Relaxed structures from a DFT study of gaseous TaCl3Br2; name: dibromotrichlorotantalum

They can include metastable forms and fragments. An ion may have rearranged or come apart. Learned potentials proposed many of the starting structures.

The neutral form of TaCl3Br2 (2 Br, 3 Cl and 1 Ta atoms, singlet), relaxed in ωB97X-D3(BJ):
6
pbc="F F F"
Ta 0.004 0.017 -0.021
Cl 0.335 1.511 -1.694
Cl 2.257 -0.489 -0.029
Cl -2.247 0.538 -0.012
Br -0.518 -2.284 -0.532
Br 0.168 0.707 2.288

The cation of TaCl3Br2 (2 Br, 3 Cl and 1 Ta atoms, charge +1, doublet), relaxed in ωB97X-D3(BJ):
6
pbc="F F F"
Ta 0 0.099 -0.231
Cl 1.293 1.883 -0.291
Cl 0.63 -1.338 -1.788
Cl -1.884 0.878 -1.14
Br -1.351 -0.419 1.833
Br 1.313 -1.103 1.617

The anion of TaCl3Br2 (2 Br, 3 Cl and 1 Ta atoms, charge -1, doublet), relaxed in ωB97X-D3(BJ):
6
pbc="F F F"
Ta 0.001 0.008 -0.071
Cl 0.512 2.265 -0.702
Cl 1.959 -0.716 -1.085
Cl -2.091 0.21 -1.055
Br -0.544 -2.401 0.589
Br 0.162 0.634 2.323
